Relaxed structures from a DFT study of these cases:
- HfCl4 adsorbed on a full inhibitor layer of butanoic acid (bound by nPrCOOH → C4H7O* + O* + ½ H2; 4.0 per nm²) on bare W(110)
- the reaction [C4H7O]* + HfCl4 → Cl* + [C4H7O]HfCl3* at a full inhibitor layer of butanoic acid (bound by nPrCOOH → C4H7O* + O* + ½ H2; 4.0 per nm²) on bare W(110)
- the reaction HfCl4 → HfCl3* + Cl* at a full inhibitor layer of butanoic acid (bound by nPrCOOH → C4H7O* + O* + ½ H2; 4.0 per nm²) on bare W(110)
- HfCl4 adsorbed on a full inhibitor layer of butanoic acid (bound by nPrCOOH → C4H7O* + O* + ½ H2; 4.0 per nm²), less one molecule per cell, on bare W(110)
- the reaction HfCl4 → HfCl3* + Cl* at a full inhibitor layer of butanoic acid (bound by nPrCOOH → C4H7O* + O* + ½ H2; 4.0 per nm²), less one molecule per cell, on bare W(110)

They can include metastable forms and reference structures, such as a clean host or a free molecule. Learned potentials proposed many of the starting structures, and made any amorphous part.

A slab (C20Cl4H35HfO10W84), relaxed in r2SCAN+rVV10 with the first 42 atoms held:
154
Lattice="12.9382 0 0 -5.9863 11.47 0 0 0 25" pbc="T T F"
W 3.862 0.273 6
W 11.586 0.819 6
W 6.373 1.365 6
W 1.159 1.912 6
W 8.883 2.458 6
W 3.669 3.004 6
W -1.545 3.55 6
W 6.179 4.096 6
W 0.965 4.643 6
W 8.69 5.189 6
W 3.476 5.735 6
W -1.738 6.281 6
W 5.986 6.827 6
W 0.772 7.374 6
W 8.497 7.92 6
W 3.283 8.466 6
W -1.931 9.012 6
W 5.793 9.558 6
W 0.579 10.104 6
W -4.635 10.651 6
W 3.09 11.197 6
W 0 0 8.235
W 7.724 0.546 8.235
W 2.51 1.092 8.235
W 10.235 1.639 8.235
W 5.021 2.185 8.235
W -0.193 2.731 8.235
W 7.531 3.277 8.235
W 2.317 3.823 8.235
W 10.042 4.37 8.235
W 4.828 4.916 8.235
W -0.386 5.462 8.235
W 7.338 6.008 8.235
W 2.124 6.554 8.235
W -3.09 7.101 8.235
W 4.635 7.647 8.235
W -0.579 8.193 8.235
W 7.145 8.739 8.235
W 1.931 9.285 8.235
W -3.283 9.832 8.235
W 4.441 10.378 8.235
W -0.772 10.924 8.235
W 1.15 1.896 10.424
W 3.521 5.733 10.442
W 3.254 8.489 10.436
W 3.849 0.255 10.526
W 11.576 0.81 10.491
W 6.333 1.353 10.515
W 8.874 2.449 10.504
W 3.663 2.995 10.458
W -1.524 3.536 10.46
W 6.198 4.095 10.457
W 0.983 4.652 10.464
W 8.699 5.169 10.467
W -1.718 6.276 10.512
W 6.006 6.822 10.476
W 0.793 7.39 10.451
W 8.493 7.888 10.475
W -1.953 9.012 10.49
W 5.809 9.554 10.468
W 0.559 10.083 10.53
W -4.653 10.654 10.481
W 3.057 11.187 10.496
W 10.199 1.597 12.606
W -0.224 2.762 12.641
W 2.283 3.754 12.58
W -0.33 5.513 12.635
W 2.188 6.549 12.647
W -3.123 7.118 12.619
W 4.567 7.662 12.603
W 0.024 0.037 12.672
W 2.465 1.164 12.695
W 5.056 2.25 12.681
W 7.536 3.38 12.686
W 10.066 4.289 12.688
W 4.81 4.918 12.653
W 7.234 6.006 12.724
W 7.154 8.767 12.736
W -3.368 9.676 12.674
W 4.474 10.255 12.707
W -0.886 10.874 12.744
W 7.586 0.505 12.751
W -0.556 8.132 12.785
W 1.931 9.319 12.766
O 3.114 5.043 13.823
O 4.214 0.868 13.949
O 6.696 1.97 13.902
O -1.165 4.11 13.866
O 6.119 10.134 13.907
O 9.209 0.608 14.115
O 9.281 5.685 14.13
C 0.812 6.89 14.247
C 8.388 4.588 14.261
C 5.472 6.757 14.269
O 6.803 7.321 14.267
C -2.087 8.519 14.256
C 2.978 10.649 14.275
O 0.824 8.324 14.35
O -2.204 10.01 14.388
Cl 1.328 0.673 14.931
H 1.072 5.166 15.446
H -2.073 6.828 15.523
H 9.872 2.739 15.615
H 4.211 5.706 15.633
C 5.209 6.146 15.619
C 0.692 6.185 15.581
C -2.295 7.894 15.609
C 8.273 4.174 15.702
H 8.547 7.459 15.664
C 2.97 10.353 15.744
H 7.457 3.449 15.791
H 5.912 5.325 15.806
Hf 3.794 0.223 15.938
H -0.35 6.077 15.896
H 2.698 9.306 15.895
H 5.091 10.054 16.062
H 10.553 0.245 16.239
H 10.366 4.309 16.221
C -3.676 8.038 16.246
H -4.021 9.075 16.203
H 2.18 10.956 16.202
C 9.562 3.567 16.264
H 7.999 5.056 16.298
H -1.528 8.315 16.276
H 2.51 6.998 16.398
Cl 4.112 2.488 16.481
C 4.288 10.678 16.458
H 4.569 7.937 16.615
C 1.467 6.87 16.707
C 5.343 7.176 16.745
H 6.302 7.693 16.658
Cl -0.203 10.776 16.716
H 1.061 7.873 16.865
H 8.59 2.297 17.724
C 9.371 3.062 17.686
H -3.338 6.509 17.741
C -3.663 7.553 17.688
Cl -3.49 11.114 17.817
H 1.834 5.069 17.863
C 1.388 6.059 17.992
C 4.151 10.488 17.962
H 10.292 2.623 18.074
C 5.22 6.516 18.111
H 8.284 7.618 18.141
H 4.27 5.987 18.209
H 3.86 9.462 18.205
H 6.018 5.785 18.264
H 0.348 5.917 18.297
H -2.98 8.147 18.299
H 9.075 3.871 18.359
H 3.386 11.151 18.375
H 5.092 10.698 18.473
H 1.908 6.559 18.811
H 5.282 7.253 18.914

A slab (C20H35O10W84), relaxed in r2SCAN+rVV10 with the first 42 atoms held:
149
Lattice="12.9382 0 0 -5.9863 11.47 0 0 0 27.5" pbc="T T F"
W 3.862 0.273 6
W 11.586 0.819 6
W 6.373 1.365 6
W 1.159 1.912 6
W 8.883 2.458 6
W 3.669 3.004 6
W -1.545 3.55 6
W 6.179 4.096 6
W 0.965 4.643 6
W 8.69 5.189 6
W 3.476 5.735 6
W -1.738 6.281 6
W 5.986 6.827 6
W 0.772 7.374 6
W 8.497 7.92 6
W 3.283 8.466 6
W -1.931 9.012 6
W 5.793 9.558 6
W 0.579 10.104 6
W -4.635 10.651 6
W 3.09 11.197 6
W 0 0 8.235
W 7.724 0.546 8.235
W 2.51 1.092 8.235
W 10.235 1.639 8.235
W 5.021 2.185 8.235
W -0.193 2.731 8.235
W 7.531 3.277 8.235
W 2.317 3.823 8.235
W 10.042 4.37 8.235
W 4.828 4.916 8.235
W -0.386 5.462 8.235
W 7.338 6.008 8.235
W 2.124 6.554 8.235
W -3.09 7.101 8.235
W 4.635 7.647 8.235
W -0.579 8.193 8.235
W 7.145 8.739 8.235
W 1.931 9.285 8.235
W -3.283 9.832 8.235
W 4.441 10.378 8.235
W -0.772 10.924 8.235
W 1.153 1.893 10.429
W 3.522 5.725 10.445
W 3.245 8.481 10.438
W 3.848 0.258 10.509
W 11.577 0.806 10.496
W 6.345 1.363 10.502
W 8.879 2.452 10.498
W 3.669 3.001 10.462
W -1.524 3.534 10.456
W 6.201 4.1 10.462
W 0.984 4.644 10.475
W 8.698 5.174 10.47
W -1.726 6.268 10.501
W 6.003 6.824 10.478
W 0.793 7.388 10.459
W 8.488 7.893 10.491
W -1.957 9.017 10.491
W 5.789 9.547 10.478
W 0.56 10.087 10.519
W -4.663 10.651 10.477
W 3.057 11.18 10.49
W 0.028 0.055 12.634
W 10.204 1.591 12.585
W 2.292 3.742 12.586
W -0.331 5.49 12.627
W -3.101 7.116 12.629
W 4.569 7.659 12.59
W 7.587 0.511 12.726
W 2.504 1.106 12.675
W 5.086 2.245 12.678
W -0.207 2.732 12.67
W 7.569 3.377 12.685
W 10.081 4.305 12.697
W 4.814 4.919 12.671
W 7.229 6.014 12.736
W 2.195 6.527 12.669
W -0.557 8.083 12.746
W 7.122 8.787 12.749
W -3.393 9.702 12.7
W 4.441 10.273 12.714
W -0.882 10.887 12.721
W 1.92 9.311 12.776
O 4.177 0.87 13.841
O 3.124 5.03 13.85
O 6.748 1.959 13.915
O -1.159 4.091 13.882
O 6.109 10.203 13.922
O 9.37 0.41 14.084
O 9.305 5.708 14.148
C 0.806 6.91 14.25
C -2.119 8.491 14.219
O -2.052 9.932 14.236
C 8.378 4.635 14.264
C 5.498 6.805 14.274
O 6.834 7.345 14.292
C 2.755 10.61 14.298
O 0.77 8.344 14.35
H 0.959 5.183 15.464
C 0.6 6.212 15.577
H -2.384 6.927 15.649
C -2.34 8.018 15.632
H 9.687 2.681 15.724
C 8.22 4.251 15.71
H 4.186 5.838 15.655
C 5.171 6.307 15.655
H 8.475 8.321 15.714
H 7.364 3.574 15.8
H -0.461 6.137 15.832
C 2.608 10.382 15.772
H 2.396 9.325 15.939
H 0.548 10.969 15.936
H 5.894 5.543 15.963
H 7.665 0.819 16.169
H 10.328 4.249 16.174
H -1.447 8.314 16.204
H 3.573 10.607 16.246
C 9.466 3.587 16.301
H 7.988 5.161 16.281
C -3.586 8.582 16.314
H -3.53 9.674 16.334
H 4.435 8.186 16.399
C 1.503 11.234 16.404
H 2.392 6.998 16.477
H 6.165 7.984 16.581
C 1.335 6.883 16.737
C 5.209 7.46 16.667
H 0.935 7.891 16.874
H 9.118 6.94 17.71
C -3.744 8.032 17.724
C 9.275 3.238 17.77
H 8.421 2.569 17.906
H 1.623 5.086 17.919
C 1.428 11.034 17.91
C 1.184 6.082 18.022
C 5.013 6.962 18.091
H 10.158 2.741 18.174
H 4.077 6.408 18.192
H 8.296 8.422 18.207
H 1.242 9.986 18.159
H 6.61 0.158 18.348
H 0.128 5.953 18.276
H 9.091 4.134 18.367
H 5.825 6.291 18.384
H -2.887 8.293 18.352
H 2.364 11.327 18.393
H 4.991 7.79 18.803
H 1.671 6.579 18.863

A slab (C20Cl4H35HfO10W84), relaxed in r2SCAN+rVV10 with the first 42 atoms held:
154
Lattice="12.9382 0 0 -5.9863 11.47 0 0 0 25" pbc="T T F"
W 3.862 0.273 6
W 11.586 0.819 6
W 6.373 1.365 6
W 1.159 1.912 6
W 8.883 2.458 6
W 3.669 3.004 6
W -1.545 3.55 6
W 6.179 4.096 6
W 0.965 4.643 6
W 8.69 5.189 6
W 3.476 5.735 6
W -1.738 6.281 6
W 5.986 6.827 6
W 0.772 7.374 6
W 8.497 7.92 6
W 3.283 8.466 6
W -1.931 9.012 6
W 5.793 9.558 6
W 0.579 10.104 6
W -4.635 10.651 6
W 3.09 11.197 6
W 0 0 8.235
W 7.724 0.546 8.235
W 2.51 1.092 8.235
W 10.235 1.639 8.235
W 5.021 2.185 8.235
W -0.193 2.731 8.235
W 7.531 3.277 8.235
W 2.317 3.823 8.235
W 10.042 4.37 8.235
W 4.828 4.916 8.235
W -0.386 5.462 8.235
W 7.338 6.008 8.235
W 2.124 6.554 8.235
W -3.09 7.101 8.235
W 4.635 7.647 8.235
W -0.579 8.193 8.235
W 7.145 8.739 8.235
W 1.931 9.285 8.235
W -3.283 9.832 8.235
W 4.441 10.378 8.235
W -0.772 10.924 8.235
W 3.507 5.718 10.435
W 3.237 8.482 10.434
W 3.855 0.264 10.518
W 11.575 0.811 10.488
W 6.358 1.359 10.466
W 1.158 1.905 10.456
W 8.881 2.445 10.489
W 3.658 2.994 10.481
W -1.523 3.535 10.459
W 6.193 4.084 10.475
W 0.978 4.627 10.466
W 8.699 5.17 10.467
W -1.731 6.266 10.492
W 6.002 6.833 10.479
W 0.784 7.39 10.461
W 8.489 7.891 10.487
W -1.958 9.018 10.486
W 5.779 9.542 10.487
W 0.553 10.093 10.531
W -4.672 10.651 10.473
W 3.057 11.177 10.485
W 12.898 0.004 12.65
W 10.182 1.565 12.567
W 4.885 4.957 12.62
W -0.299 5.483 12.618
W 2.14 6.522 12.639
W -3.076 7.095 12.634
W 4.5 7.579 12.632
W 7.539 0.532 12.734
W 2.415 1.056 12.687
W 5.066 2.189 12.672
W -0.141 2.739 12.687
W 7.604 3.375 12.707
W 2.392 3.8 12.66
W 10.13 4.28 12.676
W 7.264 5.994 12.729
W -0.589 8.103 12.731
W 7.11 8.761 12.746
W -3.404 9.699 12.672
W 4.421 10.259 12.701
W -0.936 10.922 12.728
W 1.918 9.331 12.766
O 6.723 2.005 13.948
O -1.121 4.118 13.877
O 6.056 10.095 13.916
O 4.125 0.946 14.026
O 4.098 3.597 14.004
O 9.307 0.439 14.079
O 9.292 5.715 14.133
C -2.209 8.474 14.24
O -2.035 9.899 14.212
C 8.481 4.565 14.272
C 5.495 6.766 14.274
C 0.825 6.975 14.26
O 6.829 7.313 14.276
O 0.759 8.409 14.316
C 2.728 10.63 14.292
Cl 0.69 1.193 14.694
H 0.489 5.289 15.515
H 4.238 5.681 15.613
C 5.177 6.241 15.64
C 0.411 6.375 15.58
Hf 3.86 2.223 15.672
H 10.234 2.934 15.663
C 8.45 4.139 15.709
C -2.525 8.093 15.666
H 8.271 8.134 15.691
H 7.765 3.296 15.794
H -0.638 6.602 15.775
H -2.526 7.006 15.766
C 2.57 10.396 15.763
H 2.419 9.329 15.928
H 0.478 10.87 15.879
H 5.96 5.546 15.967
H -3.928 9.702 15.988
H 7.521 0.778 16.147
H 10.514 4.575 16.204
C -3.848 8.635 16.208
C 9.813 3.739 16.279
H 8.032 4.96 16.308
H -1.699 8.483 16.278
H 3.512 10.676 16.254
H 4.22 8.019 16.375
C 1.406 11.185 16.373
Cl 2.114 3.576 16.45
H 2.275 6.588 16.643
H 5.959 8.01 16.595
C 5.065 7.384 16.658
C 1.23 6.887 16.765
H 1.204 7.979 16.759
Cl 3.373 0.329 16.986
Cl 5.606 2.953 17.02
C 9.69 3.274 17.723
C -3.966 8.404 17.707
H 9.019 2.415 17.801
H 9.043 7.338 17.947
C 1.291 10.98 17.875
H 10.662 2.984 18.126
H 0.665 5.291 18.129
H 4.022 6.189 18.143
C 0.672 6.382 18.089
C 4.891 6.849 18.072
H 8.017 8.768 18.089
H 1.136 9.926 18.12
H -0.356 6.728 18.231
H 6.435 0.075 18.278
H -3.172 8.923 18.25
H 9.285 4.066 18.358
H 5.765 6.27 18.38
H 2.197 11.31 18.389
H 4.757 7.662 18.789
H 1.265 6.744 18.931

A slab (C20Cl4H35HfO10W84), relaxed in r2SCAN+rVV10 with the first 42 atoms held:
154
Lattice="12.9382 0 0 -5.9863 11.47 0 0 0 25" pbc="T T F"
W 3.862 0.273 6
W 11.586 0.819 6
W 6.373 1.365 6
W 1.159 1.912 6
W 8.883 2.458 6
W 3.669 3.004 6
W -1.545 3.55 6
W 6.179 4.096 6
W 0.965 4.643 6
W 8.69 5.189 6
W 3.476 5.735 6
W -1.738 6.281 6
W 5.986 6.827 6
W 0.772 7.374 6
W 8.497 7.92 6
W 3.283 8.466 6
W -1.931 9.012 6
W 5.793 9.558 6
W 0.579 10.104 6
W -4.635 10.651 6
W 3.09 11.197 6
W 0 0 8.235
W 7.724 0.546 8.235
W 2.51 1.092 8.235
W 10.235 1.639 8.235
W 5.021 2.185 8.235
W -0.193 2.731 8.235
W 7.531 3.277 8.235
W 2.317 3.823 8.235
W 10.042 4.37 8.235
W 4.828 4.916 8.235
W -0.386 5.462 8.235
W 7.338 6.008 8.235
W 2.124 6.554 8.235
W -3.09 7.101 8.235
W 4.635 7.647 8.235
W -0.579 8.193 8.235
W 7.145 8.739 8.235
W 1.931 9.285 8.235
W -3.283 9.832 8.235
W 4.441 10.378 8.235
W -0.772 10.924 8.235
W 3.507 5.711 10.432
W 0.789 7.392 10.447
W 3.242 8.477 10.422
W 3.847 0.265 10.531
W 11.58 0.811 10.509
W 6.358 1.357 10.469
W 1.156 1.902 10.473
W 8.881 2.444 10.494
W 3.658 2.985 10.483
W -1.525 3.527 10.472
W 6.189 4.089 10.463
W 0.98 4.628 10.461
W 8.7 5.17 10.466
W -1.734 6.266 10.478
W 6.003 6.837 10.471
W 8.485 7.892 10.484
W -1.958 9.016 10.478
W 5.784 9.545 10.486
W 0.551 10.091 10.517
W -4.663 10.649 10.48
W 3.063 11.176 10.49
W 10.205 1.551 12.625
W 4.875 4.95 12.608
W -0.317 5.523 12.596
W 2.142 6.515 12.613
W -3.086 7.101 12.632
W 4.506 7.564 12.626
W 12.861 0.025 12.678
W 7.575 0.527 12.721
W 5.099 2.204 12.684
W -0.133 2.795 12.718
W 7.598 3.369 12.683
W 2.374 3.735 12.668
W 10.097 4.306 12.683
W 7.256 6 12.722
W -0.598 8.103 12.717
W 7.11 8.77 12.748
W -3.391 9.685 12.681
W 4.401 10.218 12.693
W -0.918 10.911 12.72
W 2.415 1.04 12.767
W 1.898 9.318 12.758
O 6.762 1.99 13.926
O -1.142 4.215 13.856
O 6.063 10.084 13.914
O 4.272 0.879 13.984
O 9.238 0.375 14.083
O 4.092 3.69 14.063
O 9.266 5.701 14.138
C 0.839 6.95 14.242
C -2.171 8.443 14.239
O -2.019 9.868 14.228
C 8.359 4.613 14.265
C 5.49 6.768 14.28
O 6.824 7.311 14.288
O 0.745 8.383 14.301
C 2.752 10.523 14.286
Cl 11.892 1.513 14.595
Cl 1.81 0.457 15.308
Hf 3.432 2.29 15.379
H 0.807 5.279 15.547
H 4.107 5.829 15.586
C 5.132 6.208 15.629
C 0.479 6.317 15.569
C 8.166 4.27 15.714
H -0.605 6.284 15.701
H -2.457 6.901 15.678
C -2.402 7.991 15.657
H 9.487 2.587 15.79
H 7.273 3.646 15.813
H 8.416 8.338 15.756
C 2.718 10.235 15.754
H 5.776 5.358 15.888
H 2.586 9.162 15.894
H 0.645 10.676 16.095
H 7.683 0.599 16.237
H 10.275 4.108 16.174
H -1.505 8.281 16.224
H 3.699 10.506 16.17
C 9.357 3.531 16.33
H 7.986 5.205 16.263
C -3.634 8.557 16.358
H -3.551 9.643 16.419
H 4.557 8.085 16.509
C 1.616 11.006 16.482
C 5.244 7.263 16.734
H 6.251 7.69 16.723
H 0.868 8.107 16.687
Cl 2.099 3.563 16.843
H 2.173 6.933 16.755
C 1.083 7.039 16.775
Cl 5.214 1.926 16.867
H 9.059 6.877 17.712
C 9.14 3.257 17.811
C -3.788 7.967 17.753
H 8.23 2.672 17.969
C 1.686 10.811 17.989
H 3.946 6.213 18.125
C 0.515 6.522 18.09
H -0.567 6.672 18.126
C 4.941 6.663 18.1
H 9.978 2.701 18.233
H 0.707 5.457 18.22
H 5.659 5.876 18.346
H 8.262 8.357 18.254
H 1.614 9.753 18.255
H 9.038 4.188 18.374
H -2.923 8.202 18.378
H 2.63 11.189 18.388
H 0.873 11.34 18.489
H 0.952 7.049 18.941
H 4.99 7.42 18.885

A slab (C20H35O10W84), relaxed in r2SCAN+rVV10 with the first 42 atoms held:
149
Lattice="12.9382 0 0 -5.9863 11.47 0 0 0 27.5" pbc="T T F"
W 3.862 0.273 6
W 11.586 0.819 6
W 6.373 1.365 6
W 1.159 1.912 6
W 8.883 2.458 6
W 3.669 3.004 6
W -1.545 3.55 6
W 6.179 4.096 6
W 0.965 4.643 6
W 8.69 5.189 6
W 3.476 5.735 6
W -1.738 6.281 6
W 5.986 6.827 6
W 0.772 7.374 6
W 8.497 7.92 6
W 3.283 8.466 6
W -1.931 9.012 6
W 5.793 9.558 6
W 0.579 10.104 6
W -4.635 10.651 6
W 3.09 11.197 6
W 0 0 8.235
W 7.724 0.546 8.235
W 2.51 1.092 8.235
W 10.235 1.639 8.235
W 5.021 2.185 8.235
W -0.193 2.731 8.235
W 7.531 3.277 8.235
W 2.317 3.823 8.235
W 10.042 4.37 8.235
W 4.828 4.916 8.235
W -0.386 5.462 8.235
W 7.338 6.008 8.235
W 2.124 6.554 8.235
W -3.09 7.101 8.235
W 4.635 7.647 8.235
W -0.579 8.193 8.235
W 7.145 8.739 8.235
W 1.931 9.285 8.235
W -3.283 9.832 8.235
W 4.441 10.378 8.235
W -0.772 10.924 8.235
W 3.506 5.722 10.425
W 3.239 8.485 10.433
W 3.848 0.263 10.513
W 11.577 0.804 10.494
W 6.352 1.359 10.486
W 1.16 1.902 10.454
W 8.879 2.445 10.493
W 3.661 2.996 10.482
W -1.524 3.529 10.458
W 6.19 4.088 10.472
W 0.976 4.628 10.46
W 8.701 5.168 10.47
W -1.733 6.265 10.498
W 6.003 6.839 10.47
W 0.784 7.387 10.454
W 8.486 7.889 10.495
W -1.958 9.015 10.493
W 5.778 9.536 10.486
W 0.555 10.091 10.525
W -4.674 10.642 10.477
W 3.058 11.176 10.492
W -0.003 0.038 12.64
W 10.199 1.575 12.578
W 4.872 4.971 12.599
W -0.304 5.479 12.621
W 2.146 6.52 12.604
W -3.09 7.099 12.643
W 4.515 7.588 12.627
W 7.556 0.523 12.734
W 2.436 1.026 12.659
W 5.06 2.227 12.724
W -0.173 2.721 12.673
W 7.603 3.36 12.693
W 2.372 3.788 12.66
W 10.101 4.296 12.692
W 7.258 6.001 12.728
W -0.586 8.084 12.746
W -3.399 9.694 12.704
W 4.431 10.253 12.709
W -0.921 10.922 12.736
W 7.107 8.761 12.753
W 1.898 9.329 12.775
O 4.095 0.873 13.863
O 6.757 1.984 13.945
O 4.008 3.628 13.861
O -1.122 4.078 13.873
O 6.094 10.166 13.923
O 9.347 0.395 14.069
O 9.332 5.689 14.164
C 0.852 6.916 14.249
C -2.137 8.479 14.244
O -2.044 9.916 14.242
C 8.389 4.627 14.27
C 5.505 6.769 14.276
O 6.836 7.318 14.301
O 0.771 8.349 14.334
C 2.739 10.597 14.297
H 0.895 5.205 15.502
H 4.17 5.746 15.583
C 0.578 6.25 15.582
C 5.16 6.211 15.629
H 9.66 2.638 15.713
C 8.229 4.241 15.715
H -2.46 6.95 15.701
C -2.388 8.039 15.663
H 8.434 8.4 15.717
H 7.363 3.58 15.809
H -0.494 6.226 15.803
C 2.61 10.37 15.773
H 5.869 5.426 15.914
H 2.447 9.305 15.944
H 0.526 10.855 15.944
H 7.575 0.763 16.159
H 10.342 4.191 16.159
H -1.495 8.325 16.24
H 3.565 10.641 16.242
C 9.467 3.549 16.293
H 8.021 5.153 16.291
C -3.625 8.652 16.319
H -3.54 9.742 16.315
H 4.43 8.066 16.442
C 1.468 11.173 16.405
H 2.366 6.988 16.529
C 5.183 7.313 16.695
H 6.15 7.822 16.656
C 1.296 6.919 16.752
H 0.931 7.944 16.85
C -3.81 8.14 17.741
C 9.283 3.201 17.763
H 9.011 7.052 17.752
H 8.412 2.557 17.908
C 1.41 10.983 17.913
H 1.462 5.141 17.986
C 1.069 6.159 18.051
H 3.993 6.214 18.142
C 4.942 6.752 18.089
H 10.156 2.678 18.156
H 8.243 8.575 18.209
H 1.285 9.929 18.174
H 6.561 0.065 18.348
H 0.001 6.087 18.276
H 9.133 4.101 18.366
H 5.733 6.05 18.367
H -2.948 8.385 18.366
H 2.329 11.333 18.39
H 4.921 7.545 18.839
H 1.555 6.654 18.894
